Relaxed structures from a DFT study of these cases:
- V on Cu's site in CuAl2 (I4/mcm)
- V on Al's site in CuAl2 (I4/mcm)

They can include metastable forms and reference structures, such as a clean host or a free molecule. Learned potentials proposed many of the starting structures, and made any amorphous part.

A periodic cell (Al128Cu63V, net moment 1.6 μB), relaxed in r2SCAN:
192
Lattice="-12.0028 0 -9.6007 0 12.0028 -9.6007 12.0028 0 -9.6007" pbc="T T T"
Al 0.965 9.956 -26.378
Al -2.046 11.037 -26.378
Al 0.959 8.053 -24.007
Al -0.958 9.955 -23.984
Al -3.949 11.044 -24.007
Al 2.048 11.045 -23.984
Cu 0 6.018 -22.807
Cu -3.002 9 -22.799
Cu 3.003 9.001 -22.799
Al 2.046 6.961 -21.605
Al -0.956 8.057 -21.607
Al -5.042 9.957 -21.605
Al 0.961 9.965 -21.596
Al -2.038 11.042 -21.596
Al 3.946 11.047 -21.607
Cu 0 6.021 -20.402
Cu -3.003 9 -20.402
Cu 3.003 9 -20.402
Al 0.979 2.085 -19.202
Al -0.973 3.988 -19.188
Al 2.035 5.041 -19.197
Al -3.965 5.059 -19.195
Al -2.046 6.961 -19.198
Al 3.957 6.956 -19.202
Al -5.047 8.046 -19.202
Al 6.943 8.038 -19.195
Al 0.956 8.057 -19.196
Al -6.962 9.968 -19.197
Al -0.961 9.965 -19.207
Al 5.042 9.957 -19.198
Al -9.918 11.024 -19.202
Al -3.946 11.047 -19.196
Al 2.038 11.042 -19.207
Al 8.014 11.029 -19.188
Cu 0 0 -17.975
Cu -2.999 3.011 -17.999
Cu 3.011 2.999 -17.999
Cu -6.001 6.001 -17.999
Cu 0 6.018 -17.996
Cu 6.001 6.001 -17.999
Cu -9.004 8.992 -17.999
Cu -3.003 9.001 -18.005
Cu 3.002 9 -18.005
Cu 8.992 9.004 -17.999
Al 2.046 0.965 -16.778
Al -0.965 2.046 -16.778
Al 5.058 2.054 -16.793
Al 0.951 3.945 -16.815
Al -5.043 3.958 -16.8
Al 3.958 5.043 -16.8
Al -2.054 5.058 -16.793
Al -9.949 6.945 -16.793
Al -3.961 6.962 -16.801
Al 2.047 6.957 -16.798
Al 8.045 6.959 -16.8
Al -6.959 8.045 -16.8
Al 5.041 8.042 -16.801
Al -0.959 8.053 -16.796
Al 6.945 9.949 -16.793
Al -5.045 9.956 -16.798
Al 0.958 9.955 -16.819
Al -2.048 11.045 -16.819
Al 3.949 11.044 -16.796
Al -8.058 11.051 -16.815
Cu 0 0 -15.587
Cu -3.008 3.002 -15.595
Cu 3.002 3.008 -15.595
Cu -6.001 6.001 -15.601
Cu 0.002 6.001 -15.601
Cu 6.001 6.001 -15.601
Cu -8.995 9 -15.595
Cu -3.008 9 -15.607
Cu 3.002 8.995 -15.607
Cu 9 8.995 -15.595
Cu -6.001 12.001 -15.601
Al -2.048 0.958 -14.383
Al 3.949 0.959 -14.406
Al -5.045 2.047 -14.404
Al 0.958 2.048 -14.383
Al 6.945 2.054 -14.41
Al -0.959 3.949 -14.406
Al -6.959 3.958 -14.402
Al 5.041 3.961 -14.401
Al -3.961 5.041 -14.401
Al 2.047 5.045 -14.404
Al 8.045 5.043 -14.402
Al -9.949 5.058 -14.41
Al -2.054 6.945 -14.41
Al -8.042 6.962 -14.401
Al 3.958 6.959 -14.402
Al 9.956 6.957 -14.404
Al -5.043 8.045 -14.402
Al 6.962 8.042 -14.401
Al 0.951 8.058 -14.388
Al 5.058 9.949 -14.41
Al -6.957 9.956 -14.404
Al -0.965 9.956 -14.425
Al 2.046 11.037 -14.425
Al -3.945 11.051 -14.388
Cu -5.984 0 -13.206
Cu 0 0 -13.202
Cu 5.984 0 -13.206
Cu -9.004 3.011 -13.203
Cu -3.003 3.002 -13.198
Cu 3.002 3.003 -13.198
Cu 8.992 2.999 -13.203
Cu -6.001 6.001 -13.204
Cu 0 5.984 -13.206
Cu 6.001 6.001 -13.204
Cu -2.999 8.992 -13.203
Cu 3.011 9.004 -13.203
Al -9.918 0.979 -12
Al -3.946 0.956 -12.006
Al 2.038 0.961 -11.996
Al 8.014 0.973 -12.015
Al -6.962 2.035 -12.006
Al -0.961 2.038 -11.996
Al 5.042 2.046 -12.004
Al 11.024 2.085 -12
Al 0.956 3.946 -12.006
Al -11.029 3.988 -12.015
Al -5.047 3.957 -12.001
Al 6.943 3.965 -12.008
Al -2.046 5.042 -12.004
Al 3.957 5.047 -12.001
Al 9.968 5.041 -12.006
Al -8.038 5.059 -12.008
Al -3.965 6.943 -12.008
Al 2.035 6.962 -12.006
Al 8.046 6.956 -12.001
Al -6.956 8.046 -12.001
Al -0.973 8.014 -12.015
Al 5.059 8.038 -12.008
Al 0.979 9.918 -12
Al -5.041 9.968 -12.006
Al -2.085 11.024 -12
Al 3.988 11.029 -12.015
Cu -5.982 0 -10.801
Cu 0 0 -10.801
Cu 5.982 0 -10.801
Cu -8.964 3.039 -10.801
Cu -3.003 3.003 -10.801
Cu 3.003 3.003 -10.801
Cu 8.964 3.039 -10.801
Cu -6.001 6.001 -10.801
Cu 0 5.982 -10.801
Cu 6.001 6.001 -10.801
Cu -3.039 8.964 -10.801
Cu 3.039 8.964 -10.801
Al -8.014 0.973 -9.587
Al -2.038 0.961 -9.606
Al 3.946 0.956 -9.596
Al 9.918 0.979 -9.602
Al -5.042 2.046 -9.597
Al 0.961 2.038 -9.606
Al 6.962 2.035 -9.596
Al -0.956 3.946 -9.596
Al -6.943 3.965 -9.594
Al 5.047 3.957 -9.601
Al -3.957 5.047 -9.601
Al 2.046 5.042 -9.597
Al 3.965 6.943 -9.594
Al -2.035 6.962 -9.596
Al 0.973 8.014 -9.587
Al -0.979 9.918 -9.602
Cu -5.984 0 -8.395
Cu 0 0 -8.4
Cu 5.984 0 -8.395
Cu -3.002 3.003 -8.404
Cu 3.003 3.002 -8.404
Cu 0 5.984 -8.395
Al -3.949 0.959 -7.195
Al 2.048 0.958 -7.218
Al 8.058 0.951 -7.214
Al -0.958 2.048 -7.218
Al 5.045 2.047 -7.197
Al 0.959 3.949 -7.195
Al -5.041 3.961 -7.2
Al -2.047 5.045 -7.197
Al 3.961 5.041 -7.2
Al -0.951 8.058 -7.214
Cu 0 0 -6.014
Cu 6.001 0.002 -6
Cu -3.002 3.008 -6.007
Cu 3.008 3.002 -6.007
Cu -0.002 6.001 -6
Al -2.046 0.965 -4.824
Al 3.945 0.951 -4.787
Al 0.965 2.046 -4.824
Al -0.951 3.945 -4.787
Cu 0 0 -3.626
V 0 0 -1.2

A periodic cell (Al127Cu64V, net moment 2.3 μB), relaxed in r2SCAN:
192
Lattice="-12.0028 0 -9.6007 0 12.0028 -9.6007 12.0028 0 -9.6007" pbc="T T T"
Al 0.984 9.986 -26.4
Al -2.035 11.052 -26.412
Al 0.961 8.053 -24.01
Al -0.949 9.963 -24.01
Al -3.963 11.041 -24.003
Al 2.051 11.053 -24
Cu 0.004 6.014 -22.806
Cu -2.988 9.007 -22.806
Cu 3.001 9.005 -22.8
Cu -6.023 11.986 -22.801
Al 0.951 3.967 -21.602
Al -2.037 5.051 -21.602
Al -3.951 6.965 -21.602
Al 2.048 6.959 -21.602
Al -0.95 8.052 -21.602
Al -5.035 9.953 -21.602
Al 0.957 9.959 -21.602
Al 6.946 9.957 -21.602
Al -2.043 11.05 -21.602
Al 3.963 11.051 -21.602
Cu 0.004 6.014 -20.397
Cu -2.988 9.007 -20.397
Cu 3.001 9.005 -20.404
Cu -6.023 11.986 -20.403
Al -10.012 10.993 -19.275
Al 0.942 2.051 -19.196
Al -0.957 3.974 -19.197
Al 2.039 5.039 -19.2
Al -3.951 5.051 -19.197
Al -2.038 6.964 -19.194
Al 3.955 6.955 -19.201
Al -5.028 8.045 -19.197
Al 6.944 8.038 -19.194
Al 0.961 8.053 -19.193
Al -6.951 9.944 -19.196
Al -0.949 9.963 -19.193
Al 5.046 9.964 -19.203
Al -3.963 11.041 -19.2
Al 8.051 11.047 -19.207
Al 2.051 11.053 -19.203
Cu -0.001 0.015 -17.993
Cu -3.001 3.002 -18.001
Cu 2.995 2.998 -18.001
Cu -6 6.001 -18.001
Cu 0.003 6.014 -17.99
Cu 5.995 5.995 -18.001
Cu -8.988 9.002 -17.993
Cu -2.988 9.005 -17.99
Cu 3.009 9.004 -18.007
Cu 9.025 9.007 -18.016
Cu -6.005 11.997 -18.001
Al 2.045 0.953 -16.805
Al -0.956 2.055 -16.789
Al -5.048 3.955 -16.802
Al 0.957 3.969 -16.794
Al -2.042 5.046 -16.797
Al 3.952 5.047 -16.802
Al -9.953 6.967 -16.811
Al -3.956 6.96 -16.797
Al 2.05 6.967 -16.791
Al 8.047 6.96 -16.806
Al -6.947 8.046 -16.789
Al 5.056 8.046 -16.814
Al -0.936 8.066 -16.787
Al -5.033 9.959 -16.794
Al 0.984 9.986 -16.804
Al 6.97 9.959 -16.808
Al -8.049 11.047 -16.805
Al 3.954 11.047 -16.798
Al -2.035 11.052 -16.791
Cu 0.002 0.008 -15.595
Cu -3.007 2.995 -15.601
Cu 3.001 3.002 -15.602
Cu -6.007 5.995 -15.601
Cu 0.005 6.024 -15.587
Cu 6.003 6.001 -15.602
Cu -8.994 9.004 -15.595
Cu -2.978 9.007 -15.587
Cu 3.015 9.002 -15.61
Cu 9.015 9.005 -15.613
Cu 5.998 11.997 -15.601
Al -2.047 0.954 -14.401
Al 3.962 0.961 -14.401
Al -5.058 2.035 -14.4
Al 0.962 2.045 -14.399
Al 6.96 2.045 -14.403
Al -6.967 3.945 -14.4
Al -0.965 3.943 -14.409
Al 5.045 3.959 -14.403
Al -9.964 5.039 -14.403
Al -3.975 5.027 -14.401
Al 2.045 5.05 -14.395
Al 8.052 5.051 -14.406
Al -2.08 6.922 -14.417
Al -8.048 6.955 -14.401
Al 3.974 6.955 -14.406
Al 9.964 6.964 -14.408
Al -5.059 8.038 -14.409
Al 6.975 8.045 -14.405
Al 0.97 8.07 -14.372
Al 5.051 9.944 -14.406
Al -6.957 9.964 -14.399
Al -0.932 9.972 -14.372
Al -3.952 11.047 -14.395
Al 1.991 10.993 -14.328
Cu 0.003 0.001 -13.199
Cu 6.011 0.004 -13.201
Cu -9.019 2.979 -13.2
Cu -3.012 2.988 -13.2
Cu 3.005 3.01 -13.201
Cu 8.995 3.014 -13.203
Cu -6.014 5.99 -13.2
Cu -0.012 5.969 -13.204
Cu 6.015 5.994 -13.203
Cu -3.033 8.99 -13.204
Cu 3.039 8.967 -13.206
Al -3.975 0.944 -12.001
Al 2.049 0.962 -12.001
Al 8.065 0.954 -12.001
Al -6.978 2.024 -12.001
Al -0.962 2.039 -12.001
Al 5.049 2.049 -12.001
Al 11.035 2.071 -12.001
Al -5.064 3.938 -12.001
Al 0.955 3.945 -12.001
Al 6.96 3.959 -12.001
Al -8.058 5.027 -12.001
Al -2.058 5.031 -12.001
Al 3.954 5.064 -12.001
Al -3.971 6.944 -12.001
Al 2.019 6.984 -12.001
Al -1.077 7.926 -12.001
Al -6.963 8.04 -12.001
Al 5.071 8.034 -12.001
V 0.791 9.793 -12.001
Al -2.018 11.021 -12.001
Al 3.917 11.007 -12.001
Cu 0.003 0.001 -10.803
Cu 6.011 0.004 -10.801
Cu -9.019 2.979 -10.802
Cu -3.012 2.988 -10.802
Cu 3.005 3.01 -10.801
Cu 8.995 3.014 -10.799
Cu -6.014 5.99 -10.802
Cu -0.012 5.969 -10.797
Cu 6.015 5.994 -10.799
Cu -3.033 8.99 -10.797
Cu 3.039 8.967 -10.796
Al -8.085 0.917 -9.596
Al -2.047 0.954 -9.601
Al 3.962 0.961 -9.601
Al 9.956 0.973 -9.596
Al -5.058 2.035 -9.602
Al 0.962 2.045 -9.603
Al 6.96 2.045 -9.599
Al -6.967 3.945 -9.602
Al -0.965 3.943 -9.593
Al 5.045 3.959 -9.599
Al -3.975 5.027 -9.601
Al 2.045 5.05 -9.607
Al -2.08 6.922 -9.585
Al 3.974 6.955 -9.596
Al 0.97 8.07 -9.63
Al -0.932 9.972 -9.63
Cu 0.002 0.008 -8.407
Cu 6.002 0 -8.4
Cu -3.007 2.995 -8.4
Cu 3.001 3.002 -8.4
Cu 0.005 6.024 -8.415
Al -3.955 0.951 -7.201
Al 2.045 0.953 -7.197
Al 8.048 0.951 -7.2
Al -6.963 2.039 -7.21
Al 5.04 2.039 -7.191
Al -0.956 2.055 -7.213
Al -5.048 3.955 -7.2
Al 0.957 3.969 -7.208
Al -2.042 5.046 -7.205
Al 3.952 5.047 -7.2
Al -0.936 8.066 -7.215
Cu -6 0 -6.002
Cu -0.001 0.015 -6.009
Cu -3.001 3.002 -6.001
Cu 2.995 2.998 -6.001
Cu 0.003 6.014 -6.012
Al 3.918 0.917 -4.805
Al -2.047 0.973 -4.805
Al 0.942 2.051 -4.806
Al -0.957 3.974 -4.804
Cu -0.035 0.039 -3.605
Al 2.005 0.916 -2.4
Cu -0.035 0.039 -1.195
